Relaxed structures from a DFT study of Nb(NtBu)(NEt2)3 adsorbed on hydroxylated α-Al2O3(0001), with 15.3 bridging OH per nm²

They can include metastable forms and reference structures, such as a clean host or a free molecule. Learned potentials proposed many of the starting structures, and made any amorphous part.

A slab (Al49C16H60N4NbO84), relaxed in r2SCAN+rVV10 with the first 35 atoms held:
214
Lattice="12.5758 0 0 -6.2879 10.891 0 0 0 31" pbc="T T F"
Al 0.001 0 5
Al 8.085 1.556 5
Al 3.594 3.112 5
Al -0.897 4.668 5
Al 7.187 6.224 5
Al 2.696 7.78 5
Al -1.796 9.335 5
O 11.002 0.59 5.137
O 1.299 1.069 5.137
O 3.871 1.453 5.137
O 6.511 2.146 5.137
O 9.383 2.625 5.137
O -0.621 3.009 5.137
O 2.019 3.702 5.137
O 4.892 4.181 5.137
O 7.464 4.565 5.137
O -2.472 5.258 5.137
O 0.401 5.737 5.137
O 2.972 6.121 5.137
O 5.612 6.814 5.137
O -4.091 7.293 5.137
O -1.519 7.677 5.137
O 1.121 8.369 5.137
O 3.994 8.848 5.137
O 6.565 9.233 5.137
O -3.37 9.925 5.137
O -0.498 10.404 5.137
O 2.074 10.789 5.137
Al 5.391 1.038 6.002
Al 0.899 2.594 6.002
Al 8.984 4.149 6.002
Al 4.492 5.705 6.002
Al 0.001 7.261 6.002
Al -4.49 8.817 6.002
Al 3.594 10.373 6.002
Al 2.695 0.52 6.281
Al 10.78 2.075 6.281
Al 6.289 3.631 6.281
Al 1.797 5.187 6.281
Al -2.694 6.742 6.281
Al 5.39 8.298 6.281
Al 0.899 9.854 6.281
O 4.275 0.065 7.281
O 6.789 0.559 7.277
O 9.597 0.933 7.278
O -0.216 1.621 7.28
O 2.297 2.115 7.277
O 5.106 2.489 7.279
O 7.868 3.178 7.28
O 10.381 3.671 7.278
O 0.615 4.045 7.279
O 3.377 4.733 7.279
O 5.891 5.227 7.278
O 8.7 5.601 7.279
O -1.114 6.289 7.281
O 1.399 6.782 7.279
O 4.208 7.156 7.279
O 6.971 7.845 7.281
O -3.092 8.338 7.279
O -0.284 8.711 7.278
O 2.478 9.4 7.28
O 4.992 9.894 7.278
O -4.774 10.268 7.278
Al 0.002 -0.001 8.15
Al 8.086 1.555 8.149
Al -1.795 9.334 8.149
Al 3.593 3.111 8.151
Al -0.897 4.666 8.152
Al 7.188 6.222 8.151
Al 2.696 7.778 8.151
Al 5.385 1.038 8.61
Al 0.896 2.594 8.613
Al 8.982 4.151 8.611
Al 4.488 5.706 8.611
Al -0.001 7.26 8.612
Al -4.492 8.818 8.611
Al 3.591 10.373 8.611
O 8.36 0.12 9.464
O 11.184 0.478 9.466
O 1.111 0.963 9.466
O 3.865 1.677 9.463
O 6.694 2.033 9.466
O 9.194 2.52 9.462
O -0.625 3.231 9.461
O 2.206 3.59 9.465
O 4.705 4.077 9.465
O 7.463 4.79 9.465
O -2.289 5.148 9.47
O 0.212 5.629 9.467
O 2.971 6.343 9.464
O 5.797 6.701 9.468
O 8.299 7.189 9.468
O -1.52 7.899 9.466
O 1.304 8.258 9.467
O 3.805 8.741 9.463
O 6.566 9.456 9.463
O -3.189 9.812 9.471
O -0.682 10.298 9.462
Al 2.693 0.518 10.395
Al 10.777 2.074 10.384
Al 6.289 3.631 10.382
Al 1.798 5.184 10.388
Al -2.693 6.741 10.389
Al 5.39 8.295 10.381
Al 0.901 9.852 10.386
Al 12.555 0.018 10.719
Al 8.059 1.577 10.718
Al 3.571 3.126 10.723
Al -0.918 4.686 10.725
Al 7.164 6.246 10.724
Al 2.674 7.798 10.723
Al -1.816 9.355 10.716
O 6.941 0.443 11.616
H 4.824 0.62 11.617
O 9.597 1.107 11.571
O -0.426 1.539 11.627
O 2.438 2.003 11.607
H 0.33 2.152 11.643
O 5.12 2.652 11.554
O 7.662 3.099 11.629
O -2.054 3.556 11.597
H 8.418 3.711 11.645
O 0.627 4.205 11.557
O 3.171 4.65 11.63
O 6.041 5.111 11.613
O 8.705 5.772 11.575
O -1.318 6.207 11.636
O 1.539 6.67 11.594
H -0.56 6.817 11.649
O 4.215 7.319 11.568
O 6.761 7.767 11.629
O -2.937 8.226 11.617
O -0.277 8.883 11.573
O 2.274 9.32 11.632
O 5.13 9.775 11.587
H 3.03 9.933 11.648
O -4.774 10.443 11.588
O -2.209 10.886 11.604
H 3.922 5.269 11.652
H 7.511 8.386 11.657
H 7.358 0.153 12.431
H -1.673 3.285 12.435
H 6.449 4.816 12.431
H 1.881 6.395 12.447
H -2.529 7.935 12.436
H 5.49 9.488 12.428
H 9.732 1.398 12.473
H 2.724 1.738 12.488
H 5.289 2.906 12.46
H 0.839 4.347 12.479
H 8.863 6.05 12.477
H 4.392 7.568 12.474
H -0.114 9.16 12.474
H -4.631 10.745 12.488
H 11.095 0.314 13.652
H 3.533 3.399 13.79
H -2.569 10.232 13.768
H 4.82 1.234 13.927
H -0.746 4.393 14.003
H -0.852 2.633 14.051
H 6.442 9.205 14.104
H 2.258 5.296 14.195
H 0.634 6.017 14.246
H 3.547 10.165 14.338
C 10.593 0.027 14.577
H 5.117 3.611 14.558
H -4.093 9.935 14.598
C 4.137 3.134 14.66
C -0.721 3.523 14.675
C -3.1 10.372 14.718
C 4.299 1.63 14.812
C 1.485 5.702 14.854
H 5.13 8.311 14.897
N 3.028 0.922 14.956
H 10.092 0.904 14.995
H 9.739 3.676 15.106
C 5.918 9.054 15.051
N 0.587 3.408 15.313
H 1.881 6.595 15.345
H 3.671 3.592 15.537
H -2.293 8.564 15.589
C 5.327 10.367 15.579
H 4.963 1.43 15.669
C -1.89 3.632 15.651
N 0.095 0.442 15.754
H 6.64 8.647 15.762
C -2.378 9.626 15.837
Nb 1.381 1.645 15.922
C 1.071 4.657 15.889
H -1.366 10.009 15.994
H 10.668 2.762 16.311
H -1.821 4.53 16.268
H 1.931 4.437 16.533
H 0.316 5.092 16.561
H 3.812 9.41 16.803
H -2.927 9.714 16.778
C 4.645 10.107 16.927
H 10.547 0.149 17.342
H 3.416 2.926 17.45
H 5.353 9.676 17.637
N 1.739 1.75 17.885
H 4.291 0.691 18.041
C 2.982 2.386 18.302
H -0.677 2.829 18.618
H 0.249 0.531 18.662
C 4.031 1.407 18.821
C 0.868 1.368 18.987
H 4.936 1.938 19.124
H 2.778 3.157 19.06
C -0.032 2.514 19.441
H 3.665 0.85 19.684
H 1.465 1.011 19.837
H 0.554 3.379 19.758
H -0.662 2.209 20.28

A slab (Al49C16H60N4NbO84), relaxed in r2SCAN+rVV10 with the first 35 atoms held:
214
Lattice="12.5758 0 0 -6.2879 10.891 0 0 0 31" pbc="T T F"
Al 0.001 0 5
Al 8.085 1.556 5
Al 3.594 3.112 5
Al -0.897 4.668 5
Al 7.187 6.224 5
Al 2.696 7.78 5
Al -1.796 9.335 5
O 11.002 0.59 5.137
O 1.299 1.069 5.137
O 3.871 1.453 5.137
O 6.511 2.146 5.137
O 9.383 2.625 5.137
O -0.621 3.009 5.137
O 2.019 3.702 5.137
O 4.892 4.181 5.137
O 7.464 4.565 5.137
O -2.472 5.258 5.137
O 0.401 5.737 5.137
O 2.972 6.121 5.137
O 5.612 6.814 5.137
O -4.091 7.293 5.137
O -1.519 7.677 5.137
O 1.121 8.369 5.137
O 3.994 8.848 5.137
O 6.565 9.233 5.137
O -3.37 9.925 5.137
O -0.498 10.404 5.137
O 2.074 10.789 5.137
Al 5.391 1.038 6.002
Al 0.899 2.594 6.002
Al 8.984 4.149 6.002
Al 4.492 5.705 6.002
Al 0.001 7.261 6.002
Al -4.49 8.817 6.002
Al 3.594 10.373 6.002
Al 2.696 0.519 6.281
Al 10.78 2.075 6.281
Al 6.289 3.631 6.281
Al 1.798 5.187 6.28
Al -2.694 6.743 6.281
Al 5.391 8.299 6.281
Al 0.899 9.854 6.281
O 4.275 0.065 7.282
O 6.788 0.559 7.279
O 9.598 0.933 7.28
O -0.216 1.622 7.279
O 2.298 2.115 7.277
O 5.108 2.489 7.279
O 7.869 3.177 7.282
O 10.382 3.67 7.279
O 0.615 4.044 7.277
O 3.379 4.733 7.279
O 5.893 5.227 7.28
O 8.7 5.6 7.281
O -1.115 6.289 7.28
O 1.4 6.782 7.277
O 4.21 7.156 7.278
O 6.971 7.844 7.282
O -3.092 8.338 7.279
O -0.283 8.712 7.28
O 2.479 9.4 7.28
O 4.992 9.894 7.277
O -4.774 10.267 7.278
Al 3.596 3.11 8.149
Al -0.897 4.667 8.149
Al 2.697 7.777 8.148
Al -6.286 10.89 8.148
Al 8.086 1.554 8.154
Al 7.19 6.222 8.153
Al -1.795 9.334 8.153
Al 5.389 1.037 8.614
Al 0.898 2.594 8.609
Al 8.981 4.148 8.613
Al 4.493 5.705 8.61
Al -0.003 7.262 8.611
Al -4.492 8.817 8.612
Al 3.59 10.374 8.611
O 8.358 0.118 9.463
O 11.188 0.477 9.464
O 1.112 0.964 9.461
O 3.87 1.677 9.463
O 6.695 2.033 9.473
O 9.197 2.519 9.468
O -0.621 3.231 9.463
O 2.207 3.593 9.46
O 4.709 4.077 9.468
O 7.466 4.787 9.47
O -2.289 5.144 9.47
O 0.216 5.629 9.46
O 2.975 6.344 9.459
O 5.799 6.699 9.471
O 8.301 7.189 9.47
O -1.522 7.9 9.464
O 1.305 8.256 9.469
O 3.81 8.744 9.465
O 6.563 9.454 9.463
O -3.188 9.813 9.471
O -0.685 10.297 9.468
Al 2.694 0.519 10.388
Al 10.782 2.074 10.384
Al 6.293 3.626 10.392
Al 1.8 5.185 10.377
Al -2.691 6.742 10.391
Al 5.394 8.295 10.386
Al 0.897 9.85 10.396
Al 12.553 0.019 10.717
Al 8.067 1.568 10.728
Al 3.573 3.134 10.717
Al -0.916 4.685 10.719
Al 7.168 6.242 10.726
Al 2.678 7.798 10.715
Al -1.818 9.356 10.726
O 9.618 1.091 11.549
O 6.936 0.437 11.601
H 4.822 0.608 11.638
O -0.419 1.541 11.629
O 2.432 2.011 11.588
H 0.336 2.154 11.64
O 5.11 2.658 11.573
O 7.666 3.088 11.641
O -2.042 3.556 11.612
O 0.626 4.21 11.562
O 3.172 4.653 11.629
O 6.046 5.108 11.618
O 8.709 5.774 11.584
O -1.306 6.214 11.61
O 1.555 6.663 11.597
H -0.56 6.838 11.629
O 4.216 7.322 11.57
O 6.766 7.765 11.63
O -2.935 8.224 11.626
H 7.518 8.382 11.647
O -0.279 8.88 11.579
O 2.28 9.319 11.625
O 5.147 9.776 11.618
H 3.029 9.94 11.634
O -4.772 10.438 11.565
O -2.219 10.883 11.626
H 8.422 3.7 11.665
H 3.926 5.268 11.652
H -1.652 3.259 12.437
H 6.451 4.822 12.441
H 1.964 6.365 12.412
H 5.568 9.483 12.43
H 7.252 0.153 12.463
H 9.808 1.276 12.467
H 2.769 1.766 12.451
H 5.261 2.933 12.477
H 0.806 4.453 12.47
H 8.855 6.082 12.479
H 4.377 7.603 12.471
H -2.52 7.955 12.451
H -0.158 9.112 12.502
H -4.64 10.725 12.469
H 2.929 0.416 13.789
H 1.613 8.327 13.779
H 6.688 1.683 13.909
H -1.843 6.183 13.89
H 0.303 6.214 13.897
H 5.103 0.96 14.007
H -4.379 8.972 13.984
H 2.673 10.533 14.043
H 8.773 1.394 14.264
H 1.333 0.978 14.389
H 2.562 7.024 14.508
C 5.964 1.25 14.612
C 1.686 7.666 14.645
C 2.348 0.683 14.677
H -2.829 7.409 14.703
C 8.935 0.446 14.784
C -1.97 6.746 14.826
C 0.443 6.81 14.811
H 6.755 9.57 14.825
N -0.778 7.576 15.036
C -4.786 9.241 14.961
H 5.09 3.173 15.108
N 6.502 0.036 15.226
H 2.833 1.535 15.155
H 9.91 0.501 15.275
H 1.892 8.273 15.531
C 5.548 2.32 15.619
H 0.609 6.091 15.63
H -4.79 8.351 15.594
C -3.957 10.358 15.61
H 9.418 5.182 15.734
C 7.83 0.208 15.809
N -2.6 9.912 15.799
Nb -0.914 9.396 15.938
C -2.27 5.776 15.967
H -1.444 5.08 16.132
H 6.399 2.7 16.189
H 4.819 1.912 16.322
H 1.789 10.202 16.39
H 7.829 1.03 16.541
H 0.706 0.227 16.83
H -2.452 6.318 16.897
C -4.565 10.739 16.962
H 2.323 0.623 17.443
H 1.272 8.323 17.509
H -4.603 9.87 17.621
N -0.588 9.205 17.903
H -0.241 6.45 18.021
C 0.564 8.426 18.341
H 5.444 0.963 18.59
H -2.383 9.914 18.677
C 0.205 7.027 18.832
C -1.347 9.796 18.998
H 1.111 8.973 19.123
H 1.093 6.502 19.19
C 5.498 0.26 19.424
H 6.543 0.182 19.73
H -0.515 7.066 19.651
H -1.357 9.116 19.86
H 4.931 0.671 20.263

A slab (Al49C16H60N4NbO84), relaxed in r2SCAN+rVV10 with the first 35 atoms held:
214
Lattice="12.5758 0 0 -6.2879 10.891 0 0 0 31" pbc="T T F"
Al 0.001 0 5
Al 8.085 1.556 5
Al 3.594 3.112 5
Al -0.897 4.668 5
Al 7.187 6.224 5
Al 2.696 7.78 5
Al -1.796 9.335 5
O 11.002 0.59 5.137
O 1.299 1.069 5.137
O 3.871 1.453 5.137
O 6.511 2.146 5.137
O 9.383 2.625 5.137
O -0.621 3.009 5.137
O 2.019 3.702 5.137
O 4.892 4.181 5.137
O 7.464 4.565 5.137
O -2.472 5.258 5.137
O 0.401 5.737 5.137
O 2.972 6.121 5.137
O 5.612 6.814 5.137
O -4.091 7.293 5.137
O -1.519 7.677 5.137
O 1.121 8.369 5.137
O 3.994 8.848 5.137
O 6.565 9.233 5.137
O -3.37 9.925 5.137
O -0.498 10.404 5.137
O 2.074 10.789 5.137
Al 5.391 1.038 6.002
Al 0.899 2.594 6.002
Al 8.984 4.149 6.002
Al 4.492 5.705 6.002
Al 0.001 7.261 6.002
Al -4.49 8.817 6.002
Al 3.594 10.373 6.002
Al 2.696 0.519 6.281
Al 10.78 2.075 6.28
Al 6.288 3.632 6.281
Al 1.797 5.187 6.282
Al -2.694 6.742 6.281
Al 5.39 8.299 6.282
Al 0.899 9.854 6.281
O 4.276 0.065 7.28
O 6.789 0.559 7.278
O 9.598 0.932 7.28
O -0.217 1.62 7.28
O 2.297 2.115 7.278
O 5.106 2.489 7.278
O 7.867 3.177 7.281
O 10.38 3.671 7.276
O 0.615 4.045 7.278
O 3.377 4.734 7.281
O 5.89 5.227 7.279
O 8.698 5.601 7.278
O -1.114 6.289 7.281
O 1.399 6.782 7.279
O 4.207 7.157 7.281
O 6.969 7.845 7.281
O -3.093 8.338 7.278
O -0.283 8.712 7.279
O 2.479 9.4 7.282
O 4.992 9.895 7.28
O -4.775 10.268 7.279
Al 8.086 1.555 8.149
Al 3.594 3.111 8.15
Al 0.001 0 8.152
Al -0.898 4.665 8.15
Al 7.186 6.223 8.151
Al 2.694 7.777 8.154
Al -1.794 9.333 8.15
Al 5.387 1.037 8.61
Al 0.896 2.597 8.613
Al 8.98 4.151 8.61
Al 4.484 5.707 8.614
Al -0.001 7.259 8.614
Al -4.495 8.819 8.611
Al 3.59 10.372 8.612
O 8.36 0.12 9.466
O 11.183 0.476 9.474
O 1.11 0.964 9.464
O 3.871 1.677 9.459
O 6.692 2.032 9.468
O 9.195 2.52 9.463
O -0.627 3.231 9.456
O 2.201 3.592 9.471
O 4.706 4.077 9.466
O 7.461 4.789 9.465
O -2.291 5.147 9.464
O 0.213 5.628 9.468
O 2.968 6.343 9.47
O 5.794 6.701 9.471
O 8.295 7.19 9.464
O -1.522 7.902 9.463
O 1.305 8.26 9.467
O 3.807 8.745 9.471
O 6.563 9.457 9.466
O -3.187 9.814 9.466
O -0.685 10.3 9.468
Al 2.696 0.518 10.38
Al 10.781 2.077 10.384
Al 6.288 3.629 10.386
Al 1.791 5.182 10.415
Al -2.696 6.742 10.382
Al 5.39 8.297 10.388
Al 0.897 9.851 10.388
Al 12.555 0.023 10.724
Al 8.061 1.573 10.716
Al 3.572 3.133 10.717
Al -0.918 4.692 10.719
Al 7.162 6.243 10.722
Al 2.674 7.796 10.726
Al -1.82 9.357 10.723
O 6.942 0.443 11.617
O 9.602 1.105 11.573
O -0.42 1.549 11.627
O 2.445 1.994 11.591
H 0.33 2.17 11.637
O 5.11 2.656 11.574
O 7.665 3.098 11.619
O -2.048 3.561 11.595
H 8.418 3.714 11.623
O 0.609 4.218 11.579
O 3.173 4.65 11.633
O 6.044 5.108 11.617
O 8.704 5.775 11.573
O -1.327 6.218 11.618
O 1.532 6.678 11.593
H -0.571 6.83 11.626
O 4.215 7.324 11.573
O 6.766 7.766 11.632
O -2.95 8.228 11.606
H 7.524 8.375 11.647
O -0.28 8.881 11.571
O 2.273 9.32 11.632
O 5.152 9.778 11.625
H 3.023 9.938 11.643
O -4.768 10.436 11.569
O -2.222 10.878 11.629
H 4.818 0.603 11.655
H 3.919 5.272 11.66
H 7.349 0.149 12.435
H 2.83 1.704 12.421
H -1.65 3.319 12.436
H 6.452 4.819 12.438
H -2.565 7.95 12.441
H 5.588 9.463 12.422
H 9.735 1.415 12.469
H 5.258 2.942 12.475
H 0.697 4.327 12.535
H 8.859 6.094 12.462
H 1.828 6.409 12.465
H 4.373 7.583 12.48
H -0.116 9.133 12.479
H -4.588 10.691 12.473
H 9.016 4.23 13.638
H 2.468 3.357 13.746
H 3.886 10.483 13.797
H -0.269 6.359 13.871
H 11.582 1.572 14.094
H 2.127 5.511 14.112
H 9.735 2.74 14.171
H 1.371 2.098 14.296
H 7.336 2.547 14.324
H 8.181 6.252 14.443
H -2.688 6.75 14.37
C 9.185 3.62 14.532
C 1.847 3.039 14.595
H 12.432 0.188 14.679
N 0.799 4.048 14.787
C 0.307 6.471 14.792
H 0.769 7.462 14.803
C 3.999 10.886 14.806
C 11.563 0.825 14.906
C 1.366 5.388 14.903
H 9.408 0.6 15.046
C -3.532 6.561 15.04
C 7.847 3.142 15.085
H 7.196 3.98 15.344
N 10.038 4.317 15.487
H -3.803 7.498 15.532
H 4.019 10.045 15.502
H 3.471 2.002 15.588
H -0.385 6.422 15.638
C 2.742 2.788 15.809
H 1.912 5.514 15.852
H 7.988 2.535 15.983
Nb -0.779 3.482 16
H 3.298 3.684 16.09
C -3.141 5.504 16.073
N -0.822 1.505 16.183
H 6.516 9.777 16.496
H 2.15 2.473 16.672
H 8.549 5.24 16.67
H -2.419 5.931 16.77
H 1.343 0.115 17.11
C -5.903 10.511 17.288
C 11.831 0.642 17.353
H 10.877 0.117 17.503
N -0.437 4.11 17.617
H 0.941 6.392 17.972
H -0.606 1.292 18.217
H 6.738 9.965 18.232
H -0.769 6.693 18.319
H 2.018 4.221 18.684
C 0.139 6.214 18.69
C -0.085 4.708 18.875
C 1.204 4.056 19.392
H 1.063 2.98 19.508
H -2.151 4.917 19.494
H 0.409 6.682 19.64
C -1.228 4.471 19.869
H -1.396 3.401 20.002
H 1.489 4.477 20.359
H -0.995 4.912 20.841

A slab (Al49C16H60N4NbO84), relaxed in r2SCAN+rVV10 with the first 35 atoms held:
214
Lattice="12.5758 0 0 -6.2879 10.891 0 0 0 31" pbc="T T F"
Al 0.001 0 5
Al 8.085 1.556 5
Al 3.594 3.112 5
Al -0.897 4.668 5
Al 7.187 6.224 5
Al 2.696 7.78 5
Al -1.796 9.335 5
O 11.002 0.59 5.137
O 1.299 1.069 5.137
O 3.871 1.453 5.137
O 6.511 2.146 5.137
O 9.383 2.625 5.137
O -0.621 3.009 5.137
O 2.019 3.702 5.137
O 4.892 4.181 5.137
O 7.464 4.565 5.137
O -2.472 5.258 5.137
O 0.401 5.737 5.137
O 2.972 6.121 5.137
O 5.612 6.814 5.137
O -4.091 7.293 5.137
O -1.519 7.677 5.137
O 1.121 8.369 5.137
O 3.994 8.848 5.137
O 6.565 9.233 5.137
O -3.37 9.925 5.137
O -0.498 10.404 5.137
O 2.074 10.789 5.137
Al 5.391 1.038 6.002
Al 0.899 2.594 6.002
Al 8.984 4.149 6.002
Al 4.492 5.705 6.002
Al 0.001 7.261 6.002
Al -4.49 8.817 6.002
Al 3.594 10.373 6.002
Al 2.696 0.519 6.281
Al 10.78 2.075 6.28
Al 6.289 3.631 6.281
Al 1.797 5.187 6.28
Al -2.695 6.743 6.282
Al 5.391 8.298 6.281
Al 0.898 9.854 6.28
O 4.274 0.065 7.282
O 6.789 0.559 7.278
O 9.598 0.933 7.279
O -0.216 1.622 7.279
O 2.298 2.116 7.278
O 5.107 2.489 7.278
O 7.868 3.177 7.28
O 10.382 3.671 7.278
O 0.615 4.045 7.278
O 3.377 4.733 7.28
O 5.89 5.227 7.279
O 8.699 5.601 7.28
O -1.115 6.289 7.28
O 1.398 6.782 7.277
O 4.208 7.157 7.278
O 6.97 7.845 7.283
O -3.094 8.338 7.279
O -0.285 8.712 7.28
O 2.478 9.401 7.279
O 4.993 9.895 7.278
O -4.774 10.268 7.279
Al 0.003 -0.001 8.149
Al -0.898 4.667 8.148
Al 2.695 7.778 8.148
Al 8.085 1.555 8.15
Al 3.596 3.111 8.15
Al 7.186 6.222 8.155
Al -1.797 9.332 8.154
Al 5.387 1.037 8.611
Al 0.897 2.595 8.609
Al 8.98 4.152 8.612
Al 4.49 5.707 8.612
Al -0.006 7.263 8.612
Al -4.494 8.814 8.614
Al 3.591 10.373 8.61
O 8.361 0.121 9.464
O 11.186 0.48 9.465
O 1.112 0.968 9.464
O 3.869 1.679 9.463
O 6.693 2.033 9.469
O 9.196 2.52 9.464
O -0.621 3.232 9.46
O 2.203 3.59 9.47
O 4.704 4.076 9.465
O 7.46 4.788 9.464
O -2.29 5.145 9.47
O 0.216 5.632 9.464
O 2.97 6.344 9.463
O 5.795 6.704 9.469
O 8.297 7.185 9.473
O -1.527 7.898 9.464
O 1.306 8.257 9.463
O 3.806 8.744 9.463
O 6.565 9.457 9.467
O -3.19 9.811 9.472
O -0.686 10.298 9.466
Al 2.697 0.519 10.382
Al 10.78 2.074 10.381
Al 6.287 3.631 10.386
Al 1.799 5.186 10.385
Al -2.698 6.739 10.403
Al 5.389 8.296 10.39
Al 0.898 9.854 10.382
Al 12.553 0.019 10.718
Al 8.062 1.576 10.721
Al 3.571 3.134 10.722
Al -0.916 4.687 10.713
Al 7.167 6.243 10.729
Al 2.67 7.801 10.717
Al -1.821 9.35 10.729
O -0.269 8.87 11.544
O 6.935 0.445 11.609
H 4.831 0.6 11.639
O 9.603 1.103 11.571
O -0.422 1.541 11.631
O 2.451 2 11.617
H 0.332 2.155 11.649
O 5.112 2.658 11.573
O 7.664 3.1 11.621
O -2.035 3.553 11.607
H 8.408 3.728 11.632
O 0.622 4.212 11.568
O 3.172 4.656 11.629
O 6.026 5.115 11.597
H 3.927 5.27 11.647
O 8.703 5.765 11.584
O -1.311 6.211 11.619
O 1.55 6.668 11.615
H -0.564 6.833 11.621
O 4.206 7.329 11.569
O 6.762 7.766 11.631
O -2.943 8.22 11.617
O 2.27 9.321 11.63
O 5.13 9.783 11.597
H 3.024 9.935 11.648
O -4.769 10.449 11.576
O -2.216 10.883 11.62
H 7.522 8.373 11.659
H 7.322 0.147 12.435
H 2.874 1.708 12.429
H -1.608 3.252 12.413
H 6.387 4.864 12.45
H 1.968 6.376 12.43
H 5.491 9.52 12.447
H 9.767 1.379 12.472
H 5.278 2.93 12.475
H 0.784 4.481 12.472
H 8.848 5.944 12.518
H 4.341 7.614 12.473
H -2.594 7.934 12.467
H -0.056 9.014 12.464
H -4.636 10.797 12.457
H -1.416 5.298 13.741
H 6.998 9.61 13.819
H 7.39 4.028 13.88
H 5.676 7.487 13.896
H -1.513 9.682 13.871
H 9.418 3.531 14.011
H 0.077 7.28 14.019
H -3.228 9.49 14.055
H 6.717 5.572 14.445
H 0.561 8.939 14.418
H -0.778 3.829 14.524
C -1.463 4.675 14.638
H 4.316 8.376 14.649
C -2.296 9.523 14.622
H 5.652 10.503 14.569
C 7.352 4.73 14.728
C 5.233 7.808 14.843
C 0.333 7.956 14.839
C 6.557 9.923 14.768
C 9.698 4.168 14.863
H 3.792 0.747 15
N 8.705 5.235 14.97
H 1.253 7.601 15.311
N -2.125 8.234 15.285
H -5.302 10.565 15.285
H 4.972 6.921 15.425
H -1.09 5.258 15.484
C 6.249 8.674 15.599
C -2.321 10.72 15.566
H 5.713 3.668 15.671
H 9.68 3.517 15.754
N 7.466 7.926 15.777
C 6.719 4.018 15.922
Nb -3.602 7.017 15.936
C -0.799 8.029 15.861
H -1.378 10.843 16.104
H 7.306 3.148 16.225
H -3.121 10.607 16.303
H -0.812 7.094 16.434
H -0.573 8.811 16.602
H 6.644 4.697 16.775
H 4.762 9.647 16.843
C 5.686 9.076 16.965
H -1.853 5.362 17.439
H 6.407 9.691 17.506
H 5.469 8.188 17.562
N -3.385 6.711 17.899
H 8.779 3.991 18.107
C -2.454 5.667 18.306
H -2.955 9.336 18.574
H 7.644 7.846 18.693
C 9.439 4.421 18.862
H -1.733 6.061 19.038
C -3.955 7.472 19.002
H 10.179 3.671 19.149
C -3.071 8.646 19.413
H 8.838 4.653 19.742
H -2.076 8.309 19.71
H 8.451 6.817 19.867
H -3.507 9.191 20.254

The free adsorbate (C16H39N4Nb), relaxed in r2SCAN+rVV10:
60
C16H39N4Nb
Nb 0.174 -0.028 -0.161
C -1.624 -3.504 -1.067
C -2.179 -2.18 -0.529
C -3.202 -1.614 -1.52
C -2.855 -2.422 0.827
N -1.104 -1.241 -0.357
H -1.16 -3.353 -2.043
H -0.873 -3.906 -0.384
H -2.425 -4.24 -1.176
H -2.732 -1.436 -2.488
H -3.605 -0.669 -1.152
H -4.029 -2.314 -1.66
H -2.142 -2.852 1.532
H -3.696 -3.111 0.721
H -3.223 -1.48 1.238
C -2.991 2.293 -1.086
C -1.683 1.856 -1.739
N -0.566 1.733 -0.811
C -0.205 2.969 -0.126
C 0.16 4.126 -1.051
H -2.934 3.311 -0.697
H -3.239 1.626 -0.257
H -3.807 2.262 -1.811
H -1.43 2.556 -2.548
H -1.825 0.884 -2.213
H 0.647 2.76 0.532
H -1.014 3.29 0.548
H -0.702 4.465 -1.627
H 0.942 3.835 -1.753
H 0.518 4.975 -0.465
C 2.913 -2.899 -0.544
C 1.989 -2.12 -1.476
N 1.83 -0.713 -1.118
C 3.042 0.054 -1.384
C 2.788 1.533 -1.622
H 3.916 -2.469 -0.516
H 2.513 -2.897 0.472
H 3.005 -3.936 -0.874
H 2.376 -2.188 -2.506
H 1.005 -2.588 -1.472
H 3.773 -0.058 -0.567
H 3.528 -0.361 -2.28
H 2.365 2.028 -0.745
H 2.09 1.676 -2.448
H 3.725 2.042 -1.856
C 2.854 -0.265 2.65
C 1.803 0.729 2.169
N 0.537 0.111 1.798
C -0.31 -0.254 2.923
C -1.21 0.896 3.366
H 3.079 -0.978 1.855
H 2.505 -0.824 3.519
H 3.776 0.25 2.929
H 1.636 1.504 2.932
H 2.213 1.262 1.299
H -0.929 -1.103 2.629
H 0.305 -0.588 3.769
H -0.622 1.774 3.643
H -1.876 1.182 2.549
H -1.817 0.611 4.228
